Relaxed point defects in IrLu15O24 (R-3)

Each is one defect in a periodic cell, named by the atoms that it adds and removes. Nearby atoms may have rearranged, and its site needn't be the most stable one. Unless it was free, the lattice is the bulk crystal's, which may come from another functional.

O in place of one Lu atom (Ir2Lu29O49, charge -2, atomic moments summing to 0.9 μB), loosely relaxed in r2SCAN:
80
Lattice="-7.288 -4.2077 5.9601 0 8.4155 5.9601 -7.288 4.2077 -5.9601" pbc="T T T"
Lu -10.912 2.108 -2.975
Lu -7.524 1.978 -2.801
Lu -8.994 5.554 -2.831
Lu -5.253 5.124 -2.724
O -7.013 6.267 -2.744
O -5.62 2.929 -2.467
O -9.18 3.398 -2.422
O -7.652 8.876 -0.99
O -10.799 1.761 -0.765
O -3.379 2.328 -0.785
O -5.106 4.909 -0.569
O -8.864 5.339 -0.589
O -7.516 2.098 -0.515
Lu -3.359 0.162 -0.202
Lu -12.734 2.821 -0.165
Lu -5.465 2.903 -0.196
Lu -9.297 3.253 -0.16
Lu -5.781 9.562 -0.209
Lu -10.873 6.351 0.02
Lu -3.709 6.359 -0.012
O -8.761 6.532 0.287
O -5.285 0.775 0.681
O -11.187 4.185 0.678
O -5.147 7.775 0.768
O -1.653 0.878 0.997
O -12.926 0.959 0.982
O -7.215 10.769 1.044
O -8.805 3.226 1.992
O -5.638 3.31 1.989
O -7.603 0.084 2.204
O -7.276 5.908 2.184
O -3.534 5.962 2.222
O -10.595 0.005 2.316
O -1.991 3.423 2.267
O -10.763 6.574 2.3
O -9.258 9.197 2.31
Lu -5.452 7.031 2.716
Lu -5.694 1.186 2.796
Lu -10.66 4.382 2.792
Lu -14.535 4.168 2.993
Ir -7.26 4.182 3.013
Lu -3.659 10.501 2.962
Lu -8.829 7.177 3.072
Lu -9.11 1.348 3.19
Lu -3.885 4.037 3.17
O -12.553 4.976 3.634
O -5.303 -0.785 3.667
O -10.988 2.456 3.716
O -6.941 8.312 3.706
O -3.96 8.387 3.655
O -3.845 1.859 3.753
O -7.178 2.323 3.991
O -8.931 5.054 3.998
O -5.698 5.102 4.028
O -7.332 -2.33 4.944
O -1.601 7.461 4.943
O -12.908 7.522 4.957
O -9.245 7.617 5.23
O -9.217 0.789 5.275
O -3.376 4.285 5.271
Lu -7.264 8.388 5.926
Ir -14.557 8.412 5.961
Lu -8.819 -1.193 6.132
Lu -9.094 5.524 6.143
Lu -1.806 5.586 6.125
Lu -11.192 8.231 6.145
Lu -7.513 1.99 6.153
Lu -5.23 5.105 6.168
O -5.597 2.979 6.49
O -9.165 3.392 6.476
O -7.045 6.266 6.483
O -6.922 -0.065 6.667
O -11.137 6.097 6.711
O -3.753 6.67 6.754
O -7.525 2.148 8.377
O -5.372 5.043 8.444
O -8.951 5.448 8.425
Lu -5.518 2.886 8.784
Lu -9.326 3.289 8.75
Lu -7.042 6.426 8.763

O in place of one Lu atom (Ir2Lu29O49, charge -4, atomic moments summing to 0.9 μB), loosely relaxed in r2SCAN:
80
Lattice="-7.288 -4.2077 5.9601 0 8.4155 5.9601 -7.288 4.2077 -5.9601" pbc="T T T"
Lu -10.915 2.074 -2.888
Lu -3.629 2.204 -2.891
Lu -7.506 2.005 -2.78
Lu -9.084 5.537 -2.782
O -9.17 3.409 -2.467
O -5.645 3.022 -2.405
O -7.082 6.31 -2.445
O -10.84 1.912 -0.767
O -7.614 8.543 -0.77
O -3.42 2.363 -0.648
O -7.515 2.17 -0.493
O -5.374 5.058 -0.533
O -8.963 5.458 -0.528
Lu -5.491 2.92 -0.159
Lu -7.048 6.467 -0.195
Lu -3.386 0.167 -0.132
Lu -12.701 2.793 -0.149
Lu -9.353 3.304 -0.134
Lu -7.284 -0.004 0.019
Ir -0.024 0.016 0.013
Lu -9.069 9.795 0.225
O -5.347 7.609 0.61
O -5.273 0.809 0.72
O -11.255 4.232 0.703
O -1.631 0.903 1.025
O -7.222 10.801 1.038
O -13.267 1.033 1.083
O -8.847 3.275 1.995
O -5.534 3.326 1.958
O -7.333 6.131 1.973
O -10.592 6.647 2.065
O -7.604 0.125 2.244
O -3.527 6.02 2.206
O -2.054 3.406 2.255
O -9.229 9.216 2.335
O -10.584 0.034 2.623
Lu -5.734 1.224 2.812
Lu -5.451 7.116 2.757
Lu -10.639 4.502 2.934
Lu -12.676 7.048 2.851
Ir -7.209 4.246 2.967
Lu -0.107 4.261 2.967
Lu -12.496 0.913 3.12
Lu -9.11 1.428 3.178
Lu -3.913 4.091 3.173
O -12.759 4.865 3.3
Lu -8.874 7.215 3.28
O -5.33 -0.76 3.662
O -3.869 1.872 3.735
O -6.907 8.38 3.734
O -11.016 2.51 3.771
O -3.943 8.371 3.77
O -7.167 2.373 4.019
O -8.73 5.083 3.988
O -5.64 5.275 3.994
O -11.005 5.901 4.603
O -13.345 7.518 4.835
O -7.36 -2.334 4.936
O -1.587 7.459 4.979
O -9.247 0.831 5.315
O -3.305 4.242 5.282
O -9.109 7.705 5.328
Lu -12.828 5.498 5.69
Lu -10.933 2.16 5.946
Lu -3.655 2.087 5.954
Lu -8.818 -1.167 6.13
Lu -9.424 5.697 6.076
Lu -7.54 2.064 6.166
Lu -5.234 5.131 6.173
O -5.607 2.987 6.504
O -9.224 3.457 6.476
O -6.985 6.304 6.52
O -6.985 -0.04 6.682
O -3.714 6.648 6.762
O -11.358 5.723 7.159
O -7.572 2.216 8.409
O -5.341 5.023 8.443
O -8.953 5.53 8.472
Lu -9.342 3.415 8.736
Lu -7.03 6.442 8.722

O in place of one Ir atom (IrLu30O49, charge -3), loosely relaxed in r2SCAN:
80
Lattice="-7.288 -4.2077 5.9601 0 8.4155 5.9601 -7.288 4.2077 -5.9601" pbc="T T T"
Lu -9.085 5.553 -2.703
O -5.6 2.968 -2.482
O -9.146 3.398 -2.465
O -7.005 6.246 -2.449
O -3.373 2.344 -0.866
O -10.779 1.786 -0.822
O -7.594 8.447 -0.81
O -7.515 2.146 -0.517
O -5.334 5.014 -0.505
O -8.935 5.454 -0.481
Lu -5.441 2.854 -0.231
Lu -9.319 3.295 -0.201
Lu -7 6.421 -0.201
Lu -10.915 6.323 0.038
Lu -11.213 -0.106 0.183
Lu -1.58 3 0.194
Lu -9.026 9.761 0.191
O -5.364 0.743 0.524
O -11.217 4.201 0.647
O -5.282 7.619 0.627
O -1.63 0.867 1.01
O -12.696 1.226 1.093
O -7.137 10.4 1.092
O -3.032 1.211 1.51
O -5.562 3.32 1.934
O -8.839 3.176 1.951
O -7.351 6.067 1.952
O -7.567 0.106 2.175
O -3.554 5.958 2.172
O -10.663 6.528 2.224
O -10.524 -0.03 2.351
O -1.926 3.484 2.398
O -9.292 9.155 2.366
Lu -5.63 1.19 2.698
Lu -5.463 7.037 2.741
Lu -7.027 -1.959 2.797
Lu -10.632 4.334 2.759
Lu -12.732 7.088 2.817
Lu -14.525 4.2 2.975
Ir -7.242 4.179 2.959
Lu -10.901 10.531 2.96
Lu -12.47 0.903 3.14
Lu -7.508 10.368 3.141
Lu -9.046 1.342 3.185
Lu -3.876 4.046 3.204
Lu -8.835 7.192 3.188
O -4.001 8.417 3.545
O -5.237 -0.752 3.57
O -12.548 4.926 3.587
O -6.951 8.291 3.742
O -10.957 2.421 3.753
O -3.921 1.908 3.871
O -7.136 2.292 3.963
O -8.909 5.051 3.974
O -5.668 5.203 3.983
O -7.414 -1.958 4.85
O -1.839 7.169 4.821
O -12.604 7.422 4.865
O -9.23 0.783 5.306
O -3.308 4.208 5.331
O -9.273 7.608 5.289
Lu -5.502 -1.353 5.743
Lu -12.967 5.453 5.749
Lu -3.372 8.474 5.673
Lu -10.905 2.098 5.944
Lu -7.308 8.411 5.935
Lu -7.482 1.982 6.135
Lu -9.069 5.512 6.132
Lu -5.221 5.113 6.152
O -9.164 3.365 6.425
O -7.035 6.271 6.436
O -5.593 2.978 6.467
O -11.112 6.03 6.735
O -3.745 6.619 6.739
O -6.928 -0.044 6.753
O -7.491 2.153 8.403
O -5.373 5.035 8.413
O -8.913 5.413 8.393
Lu -9.327 3.272 8.731
Lu -10.899 6.3 8.901

O in place of one Ir atom (IrLu30O49, charge -5), loosely relaxed in r2SCAN:
80
Lattice="-7.288 -4.2077 5.9601 0 8.4155 5.9601 -7.288 4.2077 -5.9601" pbc="T T T"
Lu -9.067 5.54 -2.708
O -5.605 2.969 -2.545
O -9.146 3.383 -2.464
O -6.998 6.247 -2.43
O -3.336 2.304 -0.915
O -10.814 1.803 -0.825
O -7.589 8.428 -0.794
O -7.513 2.148 -0.514
O -5.349 5.007 -0.521
O -8.931 5.433 -0.483
Lu -5.406 2.824 -0.284
Lu -9.326 3.294 -0.181
Lu -7.013 6.399 -0.165
Lu -10.927 6.317 0.021
Lu -11.225 -0.09 0.199
Lu -1.63 2.97 0.24
Lu -9.027 9.725 0.214
O -5.324 0.66 0.445
O -11.248 4.209 0.599
O -5.288 7.606 0.633
O -1.459 0.797 1.006
O -12.702 1.271 1.099
O -7.129 10.362 1.099
O -2.885 1.232 1.429
O -4.74 3.038 1.65
O -8.902 3.186 1.964
O -7.421 6.098 1.985
O -10.709 6.581 2.15
O -7.559 0.14 2.153
O -3.549 5.977 2.166
O -10.518 -0.009 2.365
O -1.887 3.477 2.443
O -9.308 9.143 2.403
Lu -5.572 1.282 2.645
Lu -7.029 -1.911 2.788
Lu -10.697 4.323 2.762
Lu -5.505 7.007 2.755
Lu -12.742 7.099 2.805
Lu -3.624 -2.086 2.964
Lu -14.535 4.203 2.986
Ir -7.227 4.156 2.965
Lu -12.471 0.905 3.145
Lu -7.518 10.335 3.15
Lu -9.013 1.37 3.19
Lu -3.839 4.069 3.198
Lu -8.919 7.129 3.249
O -5.233 -0.719 3.527
O -4.015 8.405 3.535
O -12.603 4.948 3.566
O -6.976 8.27 3.746
O -10.975 2.41 3.763
O -3.874 1.865 3.88
O -7.08 2.233 3.967
O -5.615 5.201 3.991
O -9.658 5.328 4.219
O -7.438 -1.896 4.834
O -1.847 7.106 4.804
O -12.612 7.431 4.864
O -9.243 0.775 5.324
O -3.292 4.19 5.381
O -9.269 7.723 5.381
Lu -5.523 -1.321 5.715
Lu -12.946 5.444 5.738
Lu -3.344 8.46 5.657
Lu -10.912 2.088 5.947
Lu -7.295 8.414 5.935
Lu -7.492 1.987 6.118
Lu -5.222 5.107 6.141
Lu -9.11 5.551 6.183
O -9.17 3.374 6.44
O -7.038 6.27 6.435
O -5.615 2.987 6.46
O -3.726 6.611 6.746
O -6.941 -0.038 6.767
O -11.156 6.07 6.78
O -7.502 2.162 8.397
O -5.391 5.051 8.424
O -8.918 5.419 8.45
Lu -9.338 3.274 8.723
Lu -10.903 6.304 8.901

O in place of one Ir atom (IrLu30O49, charge -4, atomic moments summing to 0.9 μB), loosely relaxed in r2SCAN:
80
Lattice="-7.288 -4.2077 5.9601 0 8.4155 5.9601 -7.288 4.2077 -5.9601" pbc="T T T"
Lu -10.905 2.118 -3
Lu -9.069 5.539 -2.704
O -5.598 2.968 -2.515
O -9.143 3.388 -2.46
O -6.999 6.251 -2.44
O -3.346 2.327 -0.885
O -10.792 1.791 -0.824
O -7.598 8.438 -0.804
O -7.508 2.152 -0.507
O -5.342 5.009 -0.513
O -8.927 5.442 -0.479
Lu -5.406 2.826 -0.253
Lu -9.323 3.292 -0.184
Lu -7.002 6.414 -0.184
Lu -10.918 6.322 0.032
Lu -11.227 -0.095 0.196
Lu -1.587 2.985 0.207
Lu -9.031 9.747 0.203
O -5.342 0.692 0.479
O -11.232 4.21 0.617
O -5.282 7.615 0.63
O -1.565 0.832 0.997
O -12.701 1.251 1.1
O -7.143 10.387 1.099
O -2.974 1.203 1.487
O -5.184 3.189 1.813
O -8.89 3.181 1.963
O -7.395 6.105 1.968
O -7.56 0.122 2.166
O -3.547 5.967 2.166
O -10.699 6.559 2.192
O -10.52 -0.022 2.356
O -1.898 3.471 2.4
O -9.299 9.156 2.381
Lu -5.586 1.214 2.67
Lu -7.026 -1.938 2.787
Lu -10.686 4.333 2.763
Lu -5.481 7.023 2.751
Lu -12.746 7.1 2.81
Lu -14.53 4.202 2.976
Ir -7.247 4.178 2.964
Lu -12.469 0.904 3.145
Lu -7.51 10.353 3.15
Lu -9.033 1.356 3.185
Lu -3.831 4.051 3.195
Lu -8.883 7.173 3.218
O -4.008 8.416 3.541
O -5.23 -0.747 3.556
O -12.584 4.944 3.591
O -6.964 8.281 3.749
O -10.971 2.417 3.762
O -3.881 1.883 3.879
O -7.095 2.25 3.953
O -5.624 5.199 3.98
O -9.27 5.181 4.083
O -7.414 -1.935 4.84
O -1.844 7.135 4.809
O -12.608 7.427 4.864
O -9.233 0.777 5.312
O -9.278 7.672 5.337
O -3.299 4.197 5.359
Lu -5.503 -1.339 5.73
Lu -3.353 8.465 5.667
Lu -12.971 5.455 5.752
Lu -10.906 2.092 5.946
Lu -7.304 8.413 5.937
Lu -7.486 1.985 6.121
Lu -5.222 5.112 6.141
Lu -9.106 5.54 6.153
O -9.164 3.372 6.431
O -7.044 6.267 6.428
O -5.605 2.985 6.458
O -3.739 6.615 6.742
O -6.926 -0.038 6.756
O -11.142 6.05 6.757
O -7.498 2.154 8.397
O -5.381 5.043 8.414
O -8.917 5.417 8.426
Lu -9.333 3.273 8.724
Lu -10.9 6.303 8.902

Lu in place of one O atom (Ir2Lu31O47, charge +1), loosely relaxed in r2SCAN:
80
Lattice="-7.288 -4.2077 5.9601 0 8.4155 5.9601 -7.288 4.2077 -5.9601" pbc="T T T"
O -5.599 2.975 -2.474
O -9.097 3.445 -2.515
O -7.073 6.255 -2.463
O -10.764 1.805 -0.767
O -3.454 2.334 -0.8
O -7.562 8.469 -0.798
O -7.549 2.155 -0.56
O -5.374 5.041 -0.542
O -8.995 5.496 -0.439
Lu -5.518 2.936 -0.186
Lu -9.313 3.34 -0.157
Lu -7.015 6.418 -0.189
Lu -7.399 0.004 0.046
Lu -9.093 9.558 0.086
Lu -1.619 2.928 0.231
O -5.465 0.816 0.623
O -5.318 7.634 0.642
O -11.247 4.198 0.684
O -12.889 1.051 0.949
O -7.155 10.775 1.01
Lu -1.7 -0.558 1.325
O -8.869 3.18 1.963
O -5.65 3.325 1.953
O -7.363 6.062 1.95
O -7.634 0.073 2.248
O -3.565 5.985 2.226
O -10.683 6.558 2.213
O -9.19 9.203 2.25
O -10.602 0.029 2.319
O -2.006 3.48 2.375
Lu -5.487 7.019 2.738
Lu -5.728 1.2 2.781
Lu -10.65 4.343 2.8
Lu -12.764 7.063 2.79
Lu -2.043 7.514 2.821
Lu -10.885 -2.056 2.935
Lu -14.534 4.193 2.942
Ir -7.298 4.189 2.984
Lu -12.536 0.915 3.129
Lu -10.972 10.414 3.053
Lu -9.109 1.356 3.211
Lu -3.992 4.075 3.165
Lu -8.84 7.165 3.165
Lu -7.395 10.271 3.224
Lu -1.931 1.557 3.359
O -4.017 8.448 3.494
O -5.27 -0.793 3.625
O -12.583 4.929 3.601
O -11.019 2.425 3.759
O -6.932 8.261 3.805
O -3.992 1.934 3.865
O -7.22 2.315 4.005
O -8.945 5.068 3.996
O -5.723 5.214 4.009
O -12.493 7.386 4.823
O -7.388 -2.191 4.931
O -1.683 7.481 5.059
O -9.281 0.731 5.33
O -3.384 4.213 5.301
O -9.267 7.596 5.263
Lu -3.764 8.623 5.581
Lu -12.944 5.44 5.734
Ir -7.15 -4.041 5.819
Lu -5.464 -1.315 5.763
Lu -10.926 2.099 5.963
Lu -3.725 2.094 6.026
Lu -9.078 5.495 6.144
Lu -11.133 8.267 6.137
Lu -7.552 1.963 6.153
Lu -5.27 5.12 6.151
O -5.667 3.004 6.475
O -9.199 3.363 6.505
O -7.047 6.294 6.487
O -6.967 -0.091 6.732
O -11.117 6.036 6.753
O -3.643 6.717 6.779
O -5.372 5.03 8.406
O -8.927 5.427 8.432
O -7.544 2.131 8.463
Lu -7.047 6.44 8.755

Lu in place of one O atom (Ir2Lu31O47, charge +3), loosely relaxed in r2SCAN:
80
Lattice="-7.288 -4.2077 5.9601 0 8.4155 5.9601 -7.288 4.2077 -5.9601" pbc="T T T"
O -9.151 3.498 -2.49
Lu -9.096 5.713 -2.544
O -5.559 2.953 -2.445
O -7.025 6.28 -2.427
O -7.553 8.472 -0.813
O -10.775 1.809 -0.739
O -3.388 2.252 -0.722
O -7.533 2.157 -0.549
O -5.347 5.025 -0.521
O -8.981 5.534 -0.44
Lu -12.738 2.899 -0.185
Lu -5.482 2.911 -0.16
Lu -6.975 6.42 -0.164
Lu -9.315 3.344 -0.133
Lu -7.38 -0.007 0.058
O -5.385 0.777 0.646
O -5.313 7.654 0.646
O -11.238 4.202 0.695
O -12.95 1.061 0.982
O -7.198 10.867 1.024
Lu -1.74 -0.811 1.397
O -8.869 3.215 1.966
O -5.659 3.299 1.961
O -7.366 6.074 1.952
O -7.639 0.073 2.248
O -3.542 5.961 2.213
O -10.69 6.603 2.197
O -9.152 9.304 2.212
O -10.608 0.04 2.308
O -1.984 3.363 2.29
Lu -5.486 6.982 2.73
Lu -5.754 1.185 2.798
Lu -10.643 4.372 2.811
Lu -10.862 -2.041 2.926
Lu -14.5 4.197 2.922
Ir -7.292 4.201 2.982
Lu -3.973 4.033 3.118
Lu -11.032 10.355 3.095
Lu -12.517 0.914 3.155
Lu -9.111 1.389 3.179
Lu -8.838 7.187 3.153
Lu -7.34 10.248 3.282
O -4.032 8.439 3.463
O -5.275 -0.812 3.632
O -12.573 4.982 3.634
O -3.921 1.858 3.779
O -11.022 2.446 3.75
O -6.91 8.25 3.813
O -7.218 2.329 3.994
O -8.932 5.106 3.986
O -5.696 5.188 3.992
O -7.368 -2.227 4.945
O -12.735 7.512 4.887
O -1.707 7.454 5.074
O -9.271 0.768 5.292
O -3.415 4.167 5.25
O -9.287 7.633 5.253
Lu -3.716 8.56 5.477
Lu -12.974 5.46 5.742
Ir -7.25 -4.009 5.932
Lu -10.923 2.125 5.951
Lu -3.756 2.073 5.998
Lu -1.851 5.272 5.966
Lu -8.843 -1.15 6.124
Lu -7.546 2.012 6.133
Lu -5.298 5.111 6.134
Lu -9.092 5.518 6.129
Lu -11.172 8.272 6.144
O -5.666 3.004 6.486
O -9.2 3.386 6.498
O -7.062 6.289 6.484
O -6.949 -0.047 6.703
O -11.148 6.074 6.741
O -3.683 6.706 6.79
O -5.406 5.022 8.404
O -8.937 5.426 8.432
O -7.546 2.123 8.461
Lu -9.321 3.294 8.745
Lu -7.061 6.437 8.749
Lu -5.493 2.87 8.762

Lu in place of one O atom (Ir2Lu31O47, charge -1), loosely relaxed in r2SCAN:
80
Lattice="-7.288 -4.2077 5.9601 0 8.4155 5.9601 -7.288 4.2077 -5.9601" pbc="T T T"
Lu -7.546 4.221 -5.296
Lu -3.701 2.101 -2.936
Lu -5.22 5.14 -2.657
O -9.186 3.383 -2.467
O -5.694 2.994 -2.408
O -7.13 6.21 -2.414
O -7.655 8.508 -0.786
O -10.756 1.82 -0.693
O -3.499 2.355 -0.719
O -7.564 2.126 -0.469
O -9.002 5.47 -0.503
O -5.41 5.062 -0.408
Lu -12.791 2.824 -0.175
Lu -9.335 3.333 -0.156
Lu -7.1 6.459 -0.154
Lu -3.517 0.134 -0.13
Lu -5.545 2.902 -0.129
Lu -7.339 -0.017 0.061
Lu -3.668 6.371 0.081
Lu -1.663 3.043 0.185
Lu -11.179 -0.095 0.252
O -5.391 0.802 0.719
O -11.284 4.198 0.65
O -5.358 7.683 0.67
O -7.182 10.572 1.113
O -12.956 1.138 1.239
O -8.924 3.196 1.985
O -5.698 3.335 2.006
O -7.413 6.112 1.992
O -10.659 6.5 2.126
O -7.672 0.075 2.257
O -2.062 3.405 2.31
O -3.563 6.018 2.276
O -10.639 -0.003 2.421
O -9.301 9.16 2.373
Lu -5.799 1.202 2.827
Lu -10.693 4.348 2.774
Lu -5.499 7.078 2.796
Lu -1.997 7.544 2.944
Lu -0.056 4.144 2.961
Ir -7.351 4.222 2.997
Lu -10.984 10.466 3.03
Lu -1.928 1.334 3.206
Lu -9.149 1.371 3.208
Lu -3.97 4.07 3.169
Lu -8.915 7.177 3.237
Lu -7.562 10.319 3.253
O -12.663 4.852 3.54
O -5.342 -0.782 3.649
O -4.002 8.414 3.682
O -3.959 1.875 3.763
O -11.023 2.464 3.835
O -6.994 8.283 3.821
O -7.284 2.343 4.004
O -9.02 5.079 4.04
O -5.751 5.226 3.961
O -12.114 7.216 4.626
O -7.526 -2.309 4.986
O -1.747 7.397 5.135
O -9.336 0.806 5.329
O -3.365 4.216 5.276
O -9.28 7.634 5.38
Lu -13.002 5.438 5.697
Lu -3.684 2.088 5.939
Lu -7.601 1.977 6.15
Lu -5.275 5.114 6.098
Lu -9.163 5.531 6.202
Lu -1.872 5.512 6.199
O -5.669 2.937 6.366
O -7.093 6.254 6.49
O -9.22 3.4 6.555
O -7.019 -0.095 6.703
O -11.227 6.052 6.829
O -3.795 6.624 6.771
O -5.306 4.98 8.245
O -7.601 2.057 8.401
O -9.01 5.475 8.458
Lu -5.504 2.761 8.58
Lu -7.054 6.391 8.732
Ir -6.22 4.489 10.523

Lu in place of one O atom (Ir2Lu31O47, charge +2, atomic moments summing to 0.6 μB), loosely relaxed in r2SCAN:
80
Lattice="-7.288 -4.2077 5.9601 0 8.4155 5.9601 -7.288 4.2077 -5.9601" pbc="T T T"
Lu -9.158 5.723 -2.587
O -5.574 2.96 -2.457
O -9.111 3.458 -2.484
O -7.051 6.27 -2.444
O -3.417 2.297 -0.753
O -7.556 8.477 -0.802
O -10.77 1.809 -0.748
O -7.539 2.151 -0.554
O -5.362 5.034 -0.529
O -8.992 5.518 -0.449
Lu -12.746 2.89 -0.191
Lu -5.503 2.925 -0.175
Lu -6.995 6.419 -0.18
Lu -9.31 3.343 -0.146
Lu -7.389 -0.005 0.048
Lu -1.571 2.997 0.196
O -5.425 0.795 0.627
O -5.317 7.649 0.642
O -11.241 4.198 0.689
O -12.922 1.055 0.971
O -7.179 10.856 1.016
Lu -1.743 -0.694 1.374
O -7.364 6.068 1.95
O -8.869 3.197 1.966
O -5.654 3.31 1.956
O -7.633 0.072 2.243
O -3.552 5.973 2.221
O -10.685 6.58 2.202
O -9.17 9.262 2.228
O -10.603 0.034 2.319
O -1.995 3.419 2.329
Lu -5.484 7 2.732
Lu -5.74 1.191 2.786
Lu -10.646 4.355 2.804
Lu -10.869 -2.047 2.935
Lu -14.518 4.195 2.934
Ir -7.294 4.194 2.983
Lu -12.529 0.911 3.143
Lu -3.984 4.054 3.14
Lu -11.01 10.371 3.08
Lu -9.107 1.37 3.194
Lu -8.84 7.174 3.157
Lu -7.366 10.267 3.252
O -4.027 8.442 3.485
O -5.269 -0.803 3.626
O -12.578 4.954 3.618
O -3.957 1.898 3.823
O -11.018 2.433 3.756
O -6.924 8.257 3.801
O -7.217 2.32 3.999
O -8.938 5.089 3.99
O -5.709 5.202 3.999
O -12.59 7.449 4.843
O -7.371 -2.207 4.93
O -1.702 7.46 5.068
O -9.272 0.744 5.312
O -3.398 4.193 5.274
O -9.28 7.615 5.256
Lu -3.723 8.599 5.53
Lu -12.964 5.466 5.738
Ir -7.23 -4.021 5.907
Lu -10.928 2.11 5.959
Lu -3.744 2.081 6.008
Lu -1.828 5.319 6.005
Lu -7.548 1.987 6.143
Lu -5.287 5.114 6.143
Lu -9.085 5.506 6.137
Lu -11.153 8.274 6.144
O -5.667 3.001 6.474
O -9.201 3.373 6.498
O -7.057 6.29 6.481
O -6.955 -0.068 6.719
O -11.134 6.058 6.752
O -3.677 6.707 6.787
O -5.393 5.023 8.404
O -8.933 5.427 8.431
O -7.548 2.126 8.463
Lu -5.485 2.859 8.749
Lu -9.324 3.302 8.76
Lu -7.055 6.437 8.75

Ir in place of one O atom (Ir3Lu30O47, charge +1, atomic moments summing to 1.9 μB), loosely relaxed in r2SCAN:
80
Lattice="-7.288 -4.2077 5.9601 0 8.4155 5.9601 -7.288 4.2077 -5.9601" pbc="T T T"
Lu -5.27 5.1 -2.814
O -5.589 2.947 -2.454
Lu -9.145 5.844 -2.48
O -9.288 3.499 -2.434
O -7.012 6.336 -2.401
O -10.812 1.781 -0.788
O -7.606 8.493 -0.769
O -3.369 2.281 -0.728
O -7.54 2.155 -0.562
O -5.369 5.01 -0.534
O -8.955 5.482 -0.366
Lu -12.726 2.849 -0.196
Lu -5.475 2.874 -0.184
Lu -9.333 3.315 -0.142
Lu -6.992 6.441 -0.139
Lu -7.305 -0.002 0.004
Lu -3.633 6.273 -0.011
Lu -10.978 6.328 0.078
Lu -1.551 2.987 0.227
O -5.332 0.77 0.649
O -11.25 4.185 0.691
O -5.28 7.622 0.662
O -12.982 0.96 0.947
O -7.101 10.696 0.959
Ir -1.488 -0.079 1.647
O -8.875 3.184 1.971
O -5.641 3.31 1.952
O -7.34 6.087 1.988
O -7.633 0.075 2.208
O -3.56 5.966 2.202
O -10.691 6.565 2.242
O -10.629 0.011 2.305
O -2.006 3.459 2.323
O -9.239 9.233 2.313
Lu -5.743 1.203 2.788
Lu -10.641 4.347 2.804
Lu -5.462 7.046 2.777
Lu -14.538 4.241 2.977
Ir -7.291 4.197 2.977
Lu -9.116 1.347 3.174
Lu -3.982 4.074 3.181
Lu -8.833 7.208 3.162
Lu -7.475 10.362 3.175
O -12.576 4.966 3.609
O -3.96 8.401 3.602
O -5.343 -0.79 3.655
O -11.026 2.413 3.747
O -6.937 8.338 3.746
O -3.979 1.91 3.851
O -7.233 2.315 3.984
O -8.935 5.088 3.982
O -5.717 5.214 3.992
O -1.536 7.409 4.866
O -12.752 7.476 4.883
O -7.373 -2.389 4.967
O -9.25 0.705 5.297
O -3.318 4.204 5.293
O -9.251 7.615 5.274
Lu -12.947 5.383 5.731
Lu -3.48 8.512 5.703
Lu -7.525 1.962 6.126
Lu -5.278 5.087 6.127
Lu -9.076 5.506 6.126
Lu -1.805 5.568 6.127
Lu -11.153 8.241 6.125
O -9.191 3.354 6.445
O -5.64 2.961 6.48
O -7.052 6.28 6.487
O -6.956 -0.116 6.719
O -11.128 6.046 6.736
O -3.799 6.583 6.668
O -7.523 2.14 8.394
O -5.402 5.03 8.418
O -8.944 5.429 8.411
Lu -5.479 2.878 8.747
Lu -9.336 3.291 8.71
Lu -7.062 6.426 8.739
Lu -10.902 6.316 8.928
Lu -3.689 6.291 8.913
Ir -7.244 4.21 11.845

Ir in place of one O atom (Ir3Lu30O47, charge -1), loosely relaxed in r2SCAN:
80
Lattice="-7.288 -4.2077 5.9601 0 8.4155 5.9601 -7.288 4.2077 -5.9601" pbc="T T T"
Lu -7.534 2.042 -2.819
Lu -5.3 5.116 -2.847
O -5.602 2.972 -2.46
Lu -9.18 5.817 -2.496
O -7.023 6.355 -2.392
O -9.238 3.496 -2.336
O -10.827 1.806 -0.819
O -7.615 8.515 -0.765
O -3.381 2.318 -0.741
O -7.533 2.168 -0.537
O -5.385 5.026 -0.535
O -8.963 5.492 -0.331
Lu -12.743 2.836 -0.231
Lu -5.475 2.886 -0.198
Lu -9.344 3.315 -0.147
Lu -7.012 6.464 -0.148
Lu -7.298 0.019 -0.024
Lu -3.641 6.268 -0.018
Lu -1.54 2.904 0.25
O -5.345 0.793 0.635
O -11.268 4.19 0.689
O -5.283 7.638 0.653
O -12.961 0.987 0.937
O -7.102 10.683 0.951
Ir -1.526 -0.003 1.621
O -5.641 3.343 1.945
O -8.888 3.192 1.989
O -7.348 6.115 1.995
O -7.639 0.1 2.186
O -3.57 5.99 2.195
O -10.704 6.576 2.236
O -10.631 0.025 2.317
O -2.017 3.488 2.342
O -9.271 9.258 2.308
Lu -5.743 1.232 2.765
Lu -10.664 4.362 2.794
Lu -5.465 7.091 2.778
Lu -3.632 -1.944 2.853
Lu -10.907 -2.087 2.978
Ir -7.301 4.218 2.973
Lu -9.123 1.346 3.185
Lu -3.971 4.094 3.188
Lu -8.853 7.253 3.154
O -5.344 -0.741 3.624
O -12.595 4.972 3.592
O -3.961 8.432 3.596
O -11.037 2.422 3.744
O -6.959 8.383 3.719
O -4.018 1.941 3.868
O -7.241 2.331 3.984
O -8.95 5.11 3.969
O -5.724 5.24 3.969
O -1.586 7.377 4.829
O -7.371 -2.299 4.902
O -12.617 7.452 4.851
O -9.258 0.697 5.304
O -3.321 4.203 5.294
O -9.249 7.632 5.271
Lu -12.949 5.422 5.729
Lu -3.431 8.525 5.765
Lu -3.69 2.128 6.033
Lu -7.541 1.938 6.129
Lu -5.306 5.079 6.11
Lu -9.09 5.524 6.117
Lu -1.812 5.617 6.124
Lu -11.151 8.288 6.119
O -9.197 3.363 6.42
O -5.654 2.947 6.468
O -7.068 6.29 6.454
O -3.863 6.559 6.562
O -6.962 -0.126 6.733
O -11.126 6.057 6.75
O -7.534 2.155 8.38
O -5.378 5.071 8.389
O -8.941 5.451 8.391
Lu -5.488 2.919 8.743
Lu -9.346 3.319 8.709
Lu -7.043 6.443 8.726
Lu -7.275 0.043 8.944
Ir -7.233 4.203 11.734
